Relaxed crystal structures

SiS3 (Pmma), relaxed in r2SCAN+rVV10:
{"group": "Pmma", "cell": {"a": 3.398, "b": 3.351, "c": 16.181}, "sites": [["Si", "2e", 0.25, 0, 0.1883], ["S", "2e", 0.25, 0, 0.4634], ["S", "2e", 0.25, 0, 0.7295], ["S", "2f", 0.25, 0.5, 0.1052]]}

SiS3 (P21/c), relaxed in r2SCAN+rVV10:
{"group": "P2_1/c", "cell": {"a": 10.17, "b": 6.138, "c": 6.136, "beta": 95.14}, "sites": [["Si", "4e", 0.2762, 0.2025, 0.4431], ["S", "4e", 0.3958, 0.1195, 0.1885], ["S", "4e", 0.2029, 0.5795, 0.0951], ["S", "4e", 0.106, 0.3837, 0.3099]]}

SiS3 (P21/c), relaxed in r2SCAN+rVV10:
{"group": "P2_1/c", "cell": {"a": 5.254, "b": 8.232, "c": 9.114, "beta": 92.51}, "sites": [["Si", "4e", 0.03, 0.0363, 0.1463], ["S", "4e", 0.2203, -0.1394, 0.0183], ["S", "4e", 0.2813, 0.2113, 0.2535], ["S", "4e", -0.1432, -0.0698, 0.3318]]}

SiS3 (P1), no spin, relaxed in r2SCAN+rVV10:
{"group": "P1", "cell": {"a": 19.27, "b": 7.71, "c": 5.85, "alpha": 90.02, "beta": 83.22, "gamma": 103.84}, "sites": [["Si", "1a", 0.0448, 0.148, 0.906], ["Si", "1a", 0.0438, 0.3771, 0.4057], ["Si", "1a", 0.9632, 0.8288, 0.1082], ["Si", "1a", 0.9621, 0.5986, 0.6067], ["Si", "1a", 0.3713, 0.3428, 0.0546], ["Si", "1a", 0.3714, 0.5731, 0.555], ["Si", "1a", 0.2888, 1.0231, 0.2549], ["Si", "1a", 0.289, 0.7939, 0.7551], ["S", "1a", 0.0773, 0.9223, 0.0298], ["S", "1a", 0.0761, 0.6421, 0.5278], ["S", "1a", 0.931, 0.054, 0.9846], ["S", "1a", 0.9299, 0.3337, 0.4841], ["S", "1a", 0.0872, 0.3987, 0.0504], ["S", "1a", 0.0871, 0.1782, 0.5499], ["S", "1a", 0.9199, 0.5791, 0.9629], ["S", "1a", 0.9184, 0.7965, 0.4622], ["S", "1a", 0.4028, 0.1145, 0.1751], ["S", "1a", 0.403, 0.8378, 0.6783], ["S", "1a", 0.2572, 0.2502, 0.1323], ["S", "1a", 0.2572, 0.529, 0.6322], ["S", "1a", 0.4148, 0.5929, 0.1997], ["S", "1a", 0.4153, 0.3757, 0.6998], ["S", "1a", 0.2458, 0.7725, 0.1106], ["S", "1a", 0.2461, 0.9932, 0.6107], ["S", "1a", 0.6787, 0.4897, 0.081], ["S", "1a", 0.5749, 0.3489, 0.1872], ["S", "1a", 0.5744, 0.1988, 0.4778], ["S", "1a", 0.5769, 0.9425, 0.388], ["S", "1a", 0.681, 0.9156, 0.3647], ["S", "1a", 0.7243, 0.9473, 0.0239], ["S", "1a", 0.7833, 0.2068, -0.0299], ["S", "1a", 0.7227, 0.3519, 0.8247]]}

SiS3 (P-1), relaxed in r2SCAN+rVV10:
{"group": "P-1", "cell": {"a": 35.948, "b": 7.721, "c": 5.845, "alpha": 90.01, "beta": 87.85, "gamma": 89.74}, "sites": [["Si", "2i", 0.1049, 0.1331, 0.0225], ["Si", "2i", 0.105, 0.3625, 0.5225], ["Si", "2i", 0.0633, 0.8634, 0.205], ["Si", "2i", 0.0633, 0.6339, 0.705], ["Si", "2i", 0.2739, 0.1293, 0.2556], ["Si", "2i", 0.2739, 0.3595, 0.756], ["Si", "2i", 0.2314, 0.8597, 0.4341], ["Si", "2i", 0.2314, 0.6304, 0.9344], ["S", "2i", 0.1221, 0.8884, 0.1539], ["S", "2i", 0.1221, 0.6065, 0.654], ["S", "2i", 0.0461, 0.1081, 0.0736], ["S", "2i", 0.0461, 0.3899, 0.5735], ["S", "2i", 0.127, 0.3578, 0.1779], ["S", "2i", 0.127, 0.1369, 0.6779], ["S", "2i", 0.0413, 0.6386, 0.0497], ["S", "2i", 0.0413, 0.8597, 0.5497], ["S", "2i", 0.2903, 0.8823, 0.3843], ["S", "2i", 0.2903, 0.6045, 0.8877], ["S", "2i", 0.2149, 0.1058, 0.3033], ["S", "2i", 0.2149, 0.3852, 0.8031], ["S", "2i", 0.2963, 0.353, 0.4121], ["S", "2i", 0.2965, 0.1356, 0.9123], ["S", "2i", 0.2092, 0.6355, 0.2786], ["S", "2i", 0.2094, 0.8559, 0.7787], ["S", "2i", 0.4329, 0.0966, 0.3921], ["S", "2i", 0.3788, 0.0198, 0.4615], ["S", "2i", 0.378, 0.8609, 0.7432], ["S", "2i", 0.38, 0.6073, 0.6378], ["S", "2i", 0.4342, 0.5216, 0.6391], ["S", "2i", 0.4564, 0.5318, 0.309], ["S", "2i", 0.4875, 0.7539, 0.2779], ["S", "2i", 0.4557, 0.9442, 0.1354]]}

SiS3 (C2), relaxed in r2SCAN+rVV10:
{"group": "I2", "cell": {"a": 15.726, "b": 9.765, "c": 27.638, "beta": 89.99}, "sites": [["Si", "4c", 0.3357, -0.0023, -0.0001], ["Si", "4c", 0.3342, -0.0092, 0.0998], ["Si", "4c", 0.3373, -0.0145, 0.1998], ["Si", "4c", 0.3408, -0.0029, 0.3003], ["Si", "4c", 0.3378, 0.0113, 0.4008], ["Si", "4c", 0.3365, 0.0113, 0.5006], ["Si", "4c", 0.3385, 0.0093, 0.6006], ["Si", "4c", 0.3415, 0.0078, 0.7005], ["Si", "4c", 0.3432, 0.0034, 0.8002], ["Si", "4c", 0.3406, 0, 0.9001], ["S", "4c", 0.401, 0.1218, 0.0512], ["S", "4c", 0.2659, 0.8705, 0.0485], ["S", "4c", 0.4103, 0.8729, 0.1484], ["S", "4c", 0.2577, 0.0972, 0.1512], ["S", "4c", 0.4086, 0.1128, 0.2475], ["S", "4c", 0.2721, 0.8652, 0.2525], ["S", "4c", 0.4134, 0.8902, 0.3533], ["S", "4c", 0.2659, 0.1208, 0.3479], ["S", "4c", 0.4091, 0.1308, 0.451], ["S", "4c", 0.2629, 0.8956, 0.4504], ["S", "4c", 0.4082, 0.8891, 0.5498], ["S", "4c", 0.2654, 0.1298, 0.5515], ["S", "4c", 0.4108, 0.1301, 0.6501], ["S", "4c", 0.2675, 0.8897, 0.651], ["S", "4c", 0.4127, 0.8836, 0.7494], ["S", "4c", 0.2717, 0.1272, 0.7513], ["S", "4c", 0.4121, 0.1238, 0.8513], ["S", "4c", 0.2732, 0.8775, 0.849], ["S", "4c", 0.4145, 0.8874, 0.9507], ["S", "4c", 0.2609, 0.1103, 0.9492], ["S", "4c", 0.0446, 0.0797, 0.0275], ["S", "4c", -0.0026, 0.9465, 0.0786], ["S", "4c", 0.9329, 0.0608, 0.1294], ["S", "4c", 0.0191, 0.0975, 0.184], ["S", "4c", 0.0264, 0.9246, 0.2256], ["S", "4c", 0.9263, 0.9289, 0.2736], ["S", "4c", 0.9603, 0.0649, 0.3271], ["S", "4c", 0.0291, -0.0424, 0.3779], ["S", "4c", 0.9453, 0.887, 0.4296], ["S", "4c", 0.9424, 0.0346, 0.4828]]}

SiS3 (P21/c), relaxed in r2SCAN+rVV10:
{"group": "P2_1/c", "cell": {"a": 6.337, "b": 10.193, "c": 5.913, "beta": 94.44}, "sites": [["Si", "4e", 0.1195, 0.1638, 0.0327], ["S", "4e", 0.274, -0.0007, 0.2003], ["S", "4e", -0.2173, 0.1528, 0.0349], ["S", "4e", 0.2367, 0.3353, 0.2036]]}

SiS3 (P-1), relaxed in r2SCAN+rVV10:
{"group": "P-1", "cell": {"a": 35.133, "b": 7.785, "c": 5.84, "alpha": 89.9, "beta": 90.31, "gamma": 88.32}, "sites": [["Si", "2i", 0.1068, 0.1211, 0.0453], ["Si", "2i", 0.1068, 0.3507, 0.5452], ["Si", "2i", 0.0647, 0.8561, 0.2167], ["Si", "2i", 0.0647, 0.6265, 0.7169], ["Si", "2i", 0.2787, 0.0976, 0.311], ["Si", "2i", 0.279, 0.3282, 0.8123], ["Si", "2i", 0.236, 0.8331, 0.4798], ["Si", "2i", 0.2362, 0.6034, 0.981], ["S", "2i", 0.1248, 0.8762, 0.1797], ["S", "2i", 0.1248, 0.5908, 0.6789], ["S", "2i", 0.0467, 0.1011, 0.0823], ["S", "2i", 0.0467, 0.3864, 0.5832], ["S", "2i", 0.1291, 0.3424, 0.2054], ["S", "2i", 0.1292, 0.1236, 0.7058], ["S", "2i", 0.0424, 0.6348, 0.0567], ["S", "2i", 0.0423, 0.8537, 0.5563], ["S", "2i", 0.2961, 0.8519, 0.4439], ["S", "2i", 0.2963, 0.5691, 0.9473], ["S", "2i", 0.2184, 0.0787, 0.3448], ["S", "2i", 0.2188, 0.3623, 0.847], ["S", "2i", 0.3014, 0.3172, 0.4724], ["S", "2i", 0.302, 0.1024, 0.9736], ["S", "2i", 0.2135, 0.6121, 0.3201], ["S", "2i", 0.2137, 0.8304, 0.8197], ["S", "2i", 0.4519, 0.0124, 0.5005], ["S", "2i", 0.3955, 0.0024, 0.5949], ["S", "2i", 0.3898, 0.7874, 0.7942], ["S", "2i", 0.3738, 0.5866, 0.591], ["S", "2i", 0.4214, 0.4397, 0.5129], ["S", "2i", 0.437, 0.4969, 0.1836], ["S", "2i", 0.4799, 0.6709, 0.1933], ["S", "2i", 0.4575, 0.9176, 0.1746]]}

SiS3 (Cm), relaxed in r2SCAN+rVV10:
{"group": "Cm", "cell": {"a": 5.923, "b": 10.507, "c": 12.321, "beta": 94.28}, "sites": [["Si", "4b", 0, 0.164, 0], ["Si", "4b", 0.0918, 0.336, 0.5965], ["S", "2a", 0.1353, 0, 0.9251], ["S", "2a", 0.38, 0, 0.4023], ["S", "2a", 0.7488, 0, 0.6717], ["S", "2a", 0.848, 0, 0.1941], ["S", "4b", 0.0506, 0.1578, 0.1739], ["S", "4b", 0.089, 0.3422, 0.4227], ["S", "4b", 0.1528, 0.3297, 0.9384], ["S", "4b", 0.2645, 0.1706, 0.6584]]}
